Relaxed point defects in Sc5HfN4 (C2/m)

Each is one defect in a periodic cell, named by the atoms that it adds and removes. Nearby atoms may have rearranged, and its site needn't be the most stable one. Unless it was free, the lattice is the bulk crystal's, which may come from another functional.

O in place of one N atom (Hf6N23OSc30), relaxed in r2SCAN:
60
Lattice="5.4467 -4.8073 6.2795 5.4467 4.8073 6.2795 -13.8913 0 0.0024" pbc="T T T"
Sc -9.494 0 1.163
O -7.326 0 1.598
Sc 1.796 -1.601 2.194
Sc -5.129 0 2.197
Sc 1.796 1.601 2.194
N -9.874 -1.597 2.602
N -2.947 0 2.597
N -9.874 1.597 2.602
Hf -0.752 0 3.142
Hf -7.704 -1.651 3.184
Hf -7.704 1.651 3.184
N -5.516 -1.596 3.675
N 1.439 0 3.679
N -5.516 1.596 3.675
Sc -3.301 -1.602 4.083
Sc -10.24 0 4.092
Sc -3.301 1.602 4.083
N -8.063 -3.196 4.699
N -1.122 -1.604 4.698
N -8.059 0 4.684
N -1.122 1.604 4.698
N -8.063 3.196 4.699
Sc -5.893 -3.211 5.131
Sc 1.046 -1.6 5.124
Sc -5.905 0 5.127
Sc 1.046 1.6 5.124
Sc -5.893 3.211 5.131
Sc -1.492 -3.165 6.242
Sc -1.492 3.165 6.242
Sc 5.445 -1.603 6.288
Sc -1.501 0 6.282
Sc 5.445 1.603 6.288
Sc 2.907 -3.203 7.433
Sc -4.038 -1.603 7.434
Sc 2.905 0 7.439
Sc -4.038 1.603 7.434
Sc 2.907 3.203 7.433
N 5.068 -3.205 7.861
N -1.877 -1.621 7.862
N 5.066 0 7.862
N -1.877 1.621 7.862
N 5.068 3.205 7.861
Sc 0.297 -1.602 8.474
Sc 7.243 0 8.474
Sc 0.297 1.602 8.474
N 2.509 -1.602 8.878
N -4.438 0 8.877
N 2.509 1.602 8.878
Hf 4.697 -1.602 9.418
Hf -2.246 0 9.416
Hf 4.697 1.602 9.418
N 6.886 -1.602 9.959
N -0.057 0 9.961
N 6.886 1.602 9.959
Sc -4.799 -1.598 10.365
Sc 2.15 0 10.37
Sc -4.799 1.598 10.365
N 4.322 0 10.994
Sc 6.486 0 11.407
Sc -2.997 0 12.553

One interstitial H atom (HHf4N16Sc20, net moment 0.6 μB), relaxed in r2SCAN with the lattice free:
41
Lattice="-6.9341 4.8114 0.0079 -1.5026 6.4151 6.2773 1.5026 6.4153 -6.2775" pbc="T T T"
Sc -1.039 8.031 -5.134
N 1.123 4.82 -4.708
Sc -3.639 9.615 -4.08
N -1.432 6.424 -3.688
N -1.437 9.633 -3.686
Hf 0.752 6.424 -3.152
N -3.999 8.029 -2.605
N -3.999 11.235 -2.604
Sc -1.797 4.821 -2.197
Sc -1.79 8.03 -2.201
Sc -1.795 11.235 -2.199
N 0.38 4.821 -1.59
N -6.55 12.838 -1.584
Sc -4.388 6.444 -1.166
Sc -4.395 9.636 -1.16
Sc -4.395 12.833 -1.16
Sc 0.002 3.216 -0.009
Sc 0.002 6.425 -0.009
Sc 0.002 9.632 -0.009
H -4.785 4.82 0.538
Sc -2.535 4.82 1.146
Sc -2.544 8.023 1.144
Sc -2.537 11.236 1.146
N -0.379 1.614 1.569
N -0.386 4.822 1.569
N -0.386 8.024 1.569
Sc -5.141 6.439 2.197
Sc -5.14 9.635 2.19
Sc -5.14 12.836 2.19
N -2.939 6.421 2.591
N -2.936 9.631 2.589
Hf -0.754 3.218 3.127
Hf -0.751 6.423 3.132
Hf -0.752 9.63 3.127
N -5.502 8.026 3.675
N -5.502 11.236 3.683
Sc -3.291 8.025 4.079
N -8.048 9.631 4.7
N -8.049 12.839 4.699
Sc -5.891 9.612 5.111
Sc -1.524 6.423 6.264

One Hf vacancy (Hf5N24Sc30), relaxed in r2SCAN:
59
Lattice="5.4467 -4.8073 6.2795 5.4467 4.8073 6.2795 -13.8913 0 0.0024" pbc="T T T"
Sc 0.012 0 0.046
Sc -9.511 0 1.17
N -7.362 0 1.596
Sc 1.747 -1.561 2.22
Sc -5.18 0 2.175
Sc 1.747 1.561 2.22
N -3.08 0 2.524
N -9.892 -1.604 2.613
N -9.892 1.604 2.613
Hf -7.695 -1.612 3.142
Hf -7.695 1.612 3.142
N -5.498 -1.604 3.67
N -5.498 1.604 3.67
N 1.581 0 3.757
Sc -3.246 -1.561 4.061
Sc -10.21 0 4.108
Sc -3.246 1.561 4.061
N -8.055 -3.21 4.692
N -8.028 0 4.687
N -8.055 3.21 4.692
N -1.162 -1.726 4.812
N -1.162 1.726 4.812
Sc -5.885 -3.206 5.119
Sc 0.965 -1.556 5.092
Sc -5.879 0 5.113
Sc 0.965 1.556 5.092
Sc -5.885 3.206 5.119
Sc -1.511 0 6.235
Sc -1.526 -3.219 6.296
Sc -8.417 -1.589 6.266
Sc -8.417 1.589 6.266
Sc -1.526 3.219 6.296
Sc -4.058 -1.601 7.444
Sc 2.909 0 7.426
Sc -4.058 1.601 7.444
Sc 2.983 -3.251 7.469
Sc 2.983 3.251 7.469
N 5.11 -3.081 7.748
N 5.11 3.081 7.748
N -1.889 -1.597 7.87
N 5.07 0 7.877
N -1.889 1.597 7.87
Sc 0.309 -1.604 8.462
Sc 7.249 0 8.483
Sc 0.309 1.604 8.462
N 2.534 -1.627 8.875
N -4.441 0 8.89
N 2.534 1.627 8.875
Hf 4.697 -1.618 9.42
Hf -2.248 0 9.421
Hf 4.697 1.618 9.42
N 6.861 -1.627 9.965
N -0.055 0 9.952
N 6.861 1.627 9.965
Sc -4.806 -1.604 10.38
Sc 2.145 0 10.357
Sc -4.806 1.604 10.38
N 4.324 0 10.962
Sc 6.486 0 11.414

One Sc vacancy (Hf6N24Sc29), relaxed in r2SCAN:
59
Lattice="5.4467 -4.8073 6.2795 5.4467 4.8073 6.2795 -13.8913 0 0.0024" pbc="T T T"
Sc -13.872 0 0.02
N -7.203 0 1.593
Sc 1.827 -1.597 2.181
Sc -5.112 0 2.195
Sc 1.827 1.597 2.181
N -2.923 0 2.6
N -9.895 -1.702 2.704
N -9.895 1.702 2.704
Hf -7.706 -1.584 3.114
Hf -0.745 0 3.128
Hf -7.706 1.584 3.114
N -5.521 -1.606 3.67
N 1.462 0 3.655
N -5.521 1.606 3.67
Sc -10.204 0 3.98
Sc -3.291 -1.613 4.091
Sc -3.291 1.613 4.091
N -8.055 -3.198 4.689
N -1.119 -1.602 4.694
N -8.063 0 4.665
N -1.119 1.602 4.694
N -8.055 3.198 4.689
Sc -5.893 -3.21 5.141
Sc 1.022 -1.604 5.121
Sc -5.883 0 5.131
Sc 1.022 1.604 5.121
Sc -5.893 3.21 5.141
Sc -1.563 -3.241 6.304
Sc -8.427 -1.607 6.28
Sc -1.527 0 6.271
Sc -8.427 1.607 6.28
Sc -1.563 3.241 6.304
Sc 2.905 -3.202 7.432
Sc 2.916 0 7.413
Sc 2.905 3.202 7.432
Sc -4.055 -1.642 7.455
Sc -4.055 1.642 7.455
N 5.065 -3.204 7.863
N -1.904 -1.627 7.857
N 5.065 0 7.855
N -1.904 1.627 7.857
N 5.065 3.204 7.863
Sc 0.295 -1.6 8.468
Sc 7.237 0 8.471
Sc 0.295 1.6 8.468
N 2.508 -1.595 8.866
N -4.444 0 8.882
N 2.508 1.595 8.866
Hf 4.698 -1.604 9.413
Hf -2.251 0 9.429
Hf 4.698 1.604 9.413
N 6.875 -1.606 9.963
N -0.064 0 9.967
N 6.875 1.606 9.963
Sc -4.803 -1.573 10.395
Sc 2.146 0 10.36
Sc -4.803 1.573 10.395
N 4.299 0 10.986
Sc 6.46 0 11.411

One N vacancy (Hf6N23Sc30), relaxed in r2SCAN:
59
Lattice="5.4467 -4.8073 6.2795 5.4467 4.8073 6.2795 -13.8913 0 0.0024" pbc="T T T"
Sc -9.583 0 1.151
Sc 1.791 -1.608 2.196
Sc -5.069 0 2.205
Sc 1.791 1.608 2.196
N -9.89 -1.606 2.61
N -2.933 0 2.598
N -9.89 1.606 2.61
Hf -0.749 0 3.145
Hf -7.711 -1.657 3.191
Hf -7.711 1.657 3.191
N -5.508 -1.599 3.676
N 1.44 0 3.683
N -5.508 1.599 3.676
Sc -3.296 -1.606 4.085
Sc -10.234 0 4.085
Sc -3.296 1.606 4.085
N -8.067 -3.192 4.701
N -1.117 -1.599 4.689
N -8.061 0 4.703
N -1.117 1.599 4.689
N -8.067 3.192 4.701
Sc -5.896 -3.211 5.126
Sc 1.05 -1.598 5.123
Sc -5.904 0 5.115
Sc 1.05 1.598 5.123
Sc -5.896 3.211 5.126
Sc -1.497 -3.138 6.219
Sc -1.497 3.138 6.219
Sc 5.447 -1.597 6.283
Sc -1.503 0 6.285
Sc 5.447 1.597 6.283
Sc 2.922 -3.198 7.429
Sc -4.034 -1.618 7.433
Sc 2.905 0 7.442
Sc -4.034 1.618 7.433
Sc 2.922 3.198 7.429
N 5.07 -3.206 7.863
N -1.875 -1.619 7.855
N 5.063 0 7.866
N -1.875 1.619 7.855
N 5.07 3.206 7.863
Sc 0.289 -1.617 8.471
Sc 7.24 0 8.48
Sc 0.289 1.617 8.471
N 2.511 -1.6 8.876
N -4.44 0 8.878
N 2.511 1.6 8.876
Hf 4.698 -1.598 9.418
Hf -2.248 0 9.407
Hf 4.698 1.598 9.418
N 6.882 -1.596 9.962
N -0.058 0 9.956
N 6.882 1.596 9.962
Sc -4.802 -1.593 10.366
Sc 2.148 0 10.383
Sc -4.802 1.593 10.366
N 4.317 0 10.996
Sc 6.467 0 11.428
Sc -2.989 0 12.547
